Relaxed structures from a DFT study of N(CH3)2 adsorbed on Si-terminated C54-TiSi2(111) precovered with 17.6 Si per nm²

They can include metastable forms and reference structures, such as a clean host or a free molecule. Learned potentials proposed many of the starting structures, and made any amorphous part.

A slab (C2H6NSi72Ti24), relaxed in rev-vdW-DF2 with the first 30 atoms held:
105
Lattice="11.8869 0 0 -3.2621 11.4608 0 0 0 27.5" pbc="T T F"
Si 0.07 2.651 6
Si 6.014 2.651 6
Si 2.945 6.471 6
Si 8.889 6.471 6
Si -0.123 10.292 6
Si 5.82 10.292 6
Si 3.042 1.896 6.934
Si 8.986 1.896 6.934
Si -0.026 5.716 6.934
Si 5.917 5.716 6.934
Si 2.849 9.536 6.934
Si 8.792 9.536 6.934
Ti 5.072 0.384 7.256
Ti 11.016 0.384 7.256
Ti 2.004 4.204 7.256
Ti 7.947 4.204 7.256
Ti -1.065 8.024 7.256
Ti 4.879 8.024 7.256
Ti -0.968 3.448 8.19
Ti 4.975 3.448 8.19
Ti 1.907 7.269 8.19
Ti 7.85 7.269 8.19
Ti -1.162 11.089 8.19
Ti 4.782 11.089 8.19
Si 1.062 1.936 8.512
Si 7.005 1.936 8.512
Si 3.937 5.757 8.512
Si 9.88 5.757 8.512
Si 0.868 9.577 8.512
Si 6.812 9.577 8.512
Si 4.002 1.206 9.412
Si 9.946 1.2 9.435
Si 0.951 5.042 9.426
Si 6.853 5.024 9.438
Si -2.125 8.829 9.408
Si 3.805 8.857 9.428
Si 2.896 3.459 9.681
Si 8.838 3.473 9.729
Si -0.144 7.276 9.703
Si 5.758 7.289 9.696
Si 2.707 11.118 9.715
Si 8.651 11.069 9.685
Si 0.003 2.693 10.643
Si 2.872 6.538 10.583
Si 8.817 6.499 10.598
Si -0.233 10.299 10.613
Si 5.939 2.706 10.656
Si 5.685 10.3 10.676
Ti 7.735 8.771 10.943
Ti 2.014 1.128 11.009
Ti -1.034 4.987 11.029
Ti 1.793 8.852 11.021
Ti 7.947 1.175 11.077
Ti 4.871 5.007 11.099
Ti 4.878 0.392 11.93
Ti 10.945 0.375 11.94
Ti 1.911 4.205 11.928
Ti -1.148 8.011 11.92
Ti 4.804 8.004 12.003
Si 3.907 2.718 12.05
Si 9.892 2.712 12.076
Ti 7.83 4.172 12.065
Si 6.856 6.566 12.071
Si -2.235 10.263 12.077
Si 0.992 6.612 12.201
Si 3.68 10.367 12.224
Si 0.904 1.986 13.019
Si 9.688 5.865 13.051
Si 6.757 9.671 13.05
Si 6.793 1.845 13.226
Si 3.417 5.943 13.192
Si 0.543 9.63 13.227
Si 2.64 8.198 13.341
Si 8.853 0.417 13.426
Si 8.669 8.138 13.355
Si 5.669 4.288 13.52
Si -0.051 4.867 13.52
Si 2.632 0.289 13.569
Si 4.345 1.708 14.4
Si 9.393 3.502 14.377
Si 3.041 3.704 14.421
Si 7.598 5.913 14.399
Si -0.323 7.114 14.44
Si -2.934 11.008 14.356
Si 10.791 1.493 14.49
Si 5.344 6.745 14.569
Si 3.839 10.535 14.662
Si 0.76 3.265 15.012
Si 5.656 8.991 15.027
Si 7.169 3.372 15.159
Si 1.835 9.274 15.289
Si 9.831 5.614 15.536
Si 8.091 9.045 15.486
Si 6.314 1.178 15.623
Si 3.57 5.637 15.735
Si 1.573 7.014 15.987
H -0.163 8.584 17.505
N 0.967 6.805 17.6
H 1.972 4.986 17.96
C -0.039 7.7 18.149
H -1.022 7.199 18.235
C 1.192 5.62 18.409
H 0.27 5.015 18.503
H 0.259 8.047 19.155
H 1.523 5.899 19.427

A slab (C2H6NSi72Ti24), relaxed in rev-vdW-DF2 with the first 30 atoms held:
105
Lattice="11.8869 0 0 -3.2621 11.4608 0 0 0 27.5" pbc="T T F"
Si 0.07 2.651 6
Si 6.014 2.651 6
Si 2.945 6.471 6
Si 8.889 6.471 6
Si -0.123 10.292 6
Si 5.82 10.292 6
Si 3.042 1.896 6.934
Si 8.986 1.896 6.934
Si -0.026 5.716 6.934
Si 5.917 5.716 6.934
Si 2.849 9.536 6.934
Si 8.792 9.536 6.934
Ti 5.072 0.384 7.256
Ti 11.016 0.384 7.256
Ti 2.004 4.204 7.256
Ti 7.947 4.204 7.256
Ti -1.065 8.024 7.256
Ti 4.879 8.024 7.256
Ti -0.968 3.448 8.19
Ti 4.975 3.448 8.19
Ti 1.907 7.269 8.19
Ti 7.85 7.269 8.19
Ti -1.162 11.089 8.19
Ti 4.782 11.089 8.19
Si 1.062 1.936 8.512
Si 7.005 1.936 8.512
Si 3.937 5.757 8.512
Si 9.88 5.757 8.512
Si 0.868 9.577 8.512
Si 6.812 9.577 8.512
Si 4 1.21 9.415
Si 9.955 1.212 9.437
Si 0.946 5.024 9.44
Si 6.863 5.015 9.428
Si -2.133 8.835 9.409
Si 3.802 8.847 9.418
Si 2.918 3.45 9.713
Si 8.852 3.48 9.741
Si -0.139 7.271 9.695
Si 5.751 7.273 9.697
Si 2.697 11.111 9.69
Si 8.644 11.082 9.693
Si 5.909 2.687 10.623
Si 2.864 6.527 10.616
Si 8.833 6.483 10.623
Si -0.243 10.303 10.614
Si -0.008 2.701 10.655
Si 5.701 10.317 10.652
Ti 7.724 8.759 10.946
Ti 1.804 8.845 11.02
Ti 2.043 1.153 11.052
Ti 7.953 1.201 11.055
Ti -0.992 5.025 11.142
Ti 4.888 4.985 11.066
Ti 4.873 0.338 11.912
Ti 10.872 0.395 11.944
Ti 1.922 4.178 11.925
Ti -1.183 8.021 11.887
Ti 7.816 4.19 12.035
Ti 4.761 7.991 12.021
Si -2.276 10.312 12.047
Si 6.846 6.556 12.065
Si 3.71 10.393 12.093
Si 3.974 2.701 12.225
Si 9.886 2.771 12.16
Si 0.984 6.63 12.179
Si 0.872 1.974 13.04
Si 6.697 9.689 13.038
Si 6.629 1.874 13.117
Si 3.522 5.907 13.122
Si 0.529 9.602 13.163
Si 9.846 5.941 13.255
Si 8.6 8.136 13.297
Si 8.752 0.452 13.417
Si 2.636 8.341 13.442
Si 5.636 4.116 13.577
Si 2.608 0.258 13.652
Si 0.061 4.875 13.659
Si 7.512 5.716 14.323
Si -2.98 11.039 14.294
Si 10.767 1.576 14.492
Si 9.077 3.446 14.489
Si 3.279 3.476 14.506
Si 5.334 6.746 14.524
Si 3.952 10.369 14.532
Si -0.871 8.051 14.572
Si 1.433 6.641 14.779
Si 0.838 3.201 15.066
Si 5.773 8.941 15.104
Si 5.965 0.804 15.209
Si 3.659 1.327 15.44
Si 6.901 2.972 15.376
Si 1.3 8.942 15.502
Si 8.257 9.03 15.475
Si 3.471 5.585 15.633
Si 9.549 5.551 15.644
H -1.067 10.672 16.7
N 2.917 1.173 16.998
C -0.883 11.385 17.516
H 3.547 3.099 17.595
H 1.419 0.109 18.032
C 3.158 2.168 18.034
H -0.192 10.907 18.238
H 2.217 2.406 18.562
H 3.888 1.808 18.785

A slab (C2H6NSi72Ti24), relaxed in rev-vdW-DF2 with the first 30 atoms held:
105
Lattice="11.8869 0 0 -3.2621 11.4608 0 0 0 27.5" pbc="T T F"
Si 0.07 2.651 6
Si 6.014 2.651 6
Si 2.945 6.471 6
Si 8.889 6.471 6
Si -0.123 10.292 6
Si 5.82 10.292 6
Si 3.042 1.896 6.934
Si 8.986 1.896 6.934
Si -0.026 5.716 6.934
Si 5.917 5.716 6.934
Si 2.849 9.536 6.934
Si 8.792 9.536 6.934
Ti 5.072 0.384 7.256
Ti 11.016 0.384 7.256
Ti 2.004 4.204 7.256
Ti 7.947 4.204 7.256
Ti -1.065 8.024 7.256
Ti 4.879 8.024 7.256
Ti -0.968 3.448 8.19
Ti 4.975 3.448 8.19
Ti 1.907 7.269 8.19
Ti 7.85 7.269 8.19
Ti -1.162 11.089 8.19
Ti 4.782 11.089 8.19
Si 1.062 1.936 8.512
Si 7.005 1.936 8.512
Si 3.937 5.757 8.512
Si 9.88 5.757 8.512
Si 0.868 9.577 8.512
Si 6.812 9.577 8.512
Si 4 1.211 9.415
Si 9.954 1.212 9.436
Si 0.946 5.024 9.44
Si 6.863 5.015 9.428
Si -2.133 8.835 9.409
Si 3.802 8.847 9.418
Si 2.918 3.45 9.714
Si 8.852 3.48 9.741
Si -0.14 7.271 9.694
Si 5.751 7.273 9.698
Si 2.697 11.112 9.69
Si 8.644 11.082 9.693
Si 5.909 2.687 10.623
Si 2.865 6.527 10.616
Si 8.833 6.483 10.623
Si -0.243 10.303 10.613
Si -0.008 2.702 10.655
Si 5.701 10.317 10.652
Ti 7.724 8.759 10.946
Ti 1.804 8.845 11.02
Ti 2.043 1.153 11.052
Ti 7.953 1.2 11.054
Ti -0.992 5.025 11.141
Ti 4.888 4.985 11.067
Ti 4.873 0.339 11.912
Ti 10.872 0.395 11.945
Ti 1.922 4.178 11.926
Ti -1.183 8.021 11.887
Ti 7.816 4.19 12.035
Ti 4.761 7.991 12.022
Si -2.276 10.313 12.047
Si 6.846 6.556 12.065
Si 3.71 10.394 12.094
Si 3.974 2.701 12.225
Si 9.886 2.771 12.159
Si 0.983 6.63 12.178
Si 0.871 1.974 13.039
Si 6.697 9.69 13.039
Si 6.629 1.874 13.117
Si 3.521 5.907 13.122
Si 0.529 9.603 13.162
Si 9.846 5.942 13.254
Si 8.6 8.137 13.297
Si 8.752 0.453 13.417
Si 2.636 8.341 13.441
Si 2.61 0.26 13.65
Si 5.636 4.115 13.577
Si 0.06 4.875 13.658
Si 7.511 5.716 14.322
Si -2.98 11.039 14.293
Si 10.766 1.575 14.492
Si 9.077 3.447 14.486
Si 3.276 3.478 14.506
Si 5.334 6.745 14.525
Si 3.951 10.37 14.532
Si -0.869 8.051 14.57
Si 1.43 6.643 14.78
Si 0.837 3.201 15.065
Si 5.771 8.941 15.103
Si 5.961 0.804 15.208
Si 3.656 1.329 15.441
Si 6.902 2.97 15.378
Si 1.302 8.945 15.502
Si 8.254 9.032 15.474
Si 3.468 5.587 15.634
Si 9.546 5.551 15.644
H -1.054 10.661 16.691
N 2.906 1.17 16.994
C -0.89 11.378 17.508
H 3.507 3.103 17.597
H 1.402 0.092 18.009
C 3.127 2.167 18.033
H -0.204 10.91 18.241
H 2.18 2.395 18.554
H 3.856 1.817 18.789

A slab (Si72Ti24), relaxed in rev-vdW-DF2 with the first 30 atoms held:
96
Lattice="11.8869 0 0 -3.2621 11.4608 0 0 0 27.5" pbc="T T F"
Si 0.07 2.651 6
Si 6.014 2.651 6
Si 2.945 6.471 6
Si 8.889 6.471 6
Si -0.123 10.292 6
Si 5.82 10.292 6
Si 3.042 1.896 6.934
Si 8.986 1.896 6.934
Si -0.026 5.716 6.934
Si 5.917 5.716 6.934
Si 2.849 9.536 6.934
Si 8.792 9.536 6.934
Ti 5.072 0.384 7.256
Ti 11.016 0.384 7.256
Ti 2.004 4.204 7.256
Ti 7.947 4.204 7.256
Ti -1.065 8.024 7.256
Ti 4.879 8.024 7.256
Ti -0.968 3.448 8.19
Ti 4.975 3.448 8.19
Ti 1.907 7.269 8.19
Ti 7.85 7.269 8.19
Ti -1.162 11.089 8.19
Ti 4.782 11.089 8.19
Si 1.062 1.936 8.512
Si 7.005 1.936 8.512
Si 3.937 5.757 8.512
Si 9.88 5.757 8.512
Si 0.868 9.577 8.512
Si 6.812 9.577 8.512
Si 4.002 1.21 9.42
Si 9.965 1.209 9.429
Si 0.944 5.019 9.439
Si 6.865 5.013 9.431
Si -2.128 8.834 9.414
Si 3.798 8.845 9.419
Si 2.925 3.449 9.718
Si 8.852 3.476 9.732
Si -0.14 7.268 9.699
Si 5.753 7.271 9.703
Si 2.696 11.109 9.696
Si 8.65 11.079 9.699
Si 5.894 2.676 10.625
Si 2.856 6.521 10.62
Si 8.827 6.48 10.623
Si -0.24 10.311 10.626
Si -0.017 2.697 10.652
Si 5.711 10.307 10.656
Ti 2.04 1.16 11.046
Ti 7.966 1.19 11.017
Ti 1.805 8.845 11.024
Ti 7.732 8.761 10.953
Ti -0.996 5.023 11.139
Ti 4.887 4.979 11.074
Ti 10.869 0.393 11.94
Ti 1.897 4.183 11.906
Ti -1.194 8.018 11.892
Ti 4.883 0.351 11.953
Ti 7.822 4.204 12.017
Ti 4.754 7.983 12.025
Si 6.841 6.559 12.07
Si -2.258 10.331 12.078
Si 3.717 10.387 12.086
Si 3.945 2.714 12.25
Si 9.878 2.77 12.155
Si 0.974 6.639 12.18
Si 6.694 1.916 13.031
Si 0.881 1.969 13.035
Si 3.533 5.877 13.126
Si 6.707 9.681 13.053
Si 0.515 9.614 13.169
Si 9.84 5.921 13.267
Si 8.596 8.126 13.31
Si 8.741 0.443 13.396
Si 2.622 8.346 13.455
Si 5.619 4.126 13.563
Si 2.651 0.339 13.719
Si 0.065 4.886 13.663
Si 7.49 5.718 14.32
Si -2.964 11.052 14.313
Si 10.769 1.584 14.473
Si 9.002 3.404 14.488
Si 3.952 10.378 14.536
Si 3.271 3.292 14.623
Si 5.31 6.738 14.564
Si -0.879 8.055 14.57
Si 1.433 6.633 14.777
Si 5.722 0.715 14.874
Si 0.803 3.196 15.065
Si 5.773 8.943 15.119
Si 6.78 2.858 15.317
Si 1.247 8.932 15.533
Si 8.262 9.038 15.485
Si 3.455 5.499 15.586
Si 3.563 1.195 15.742
Si 9.504 5.5 15.65
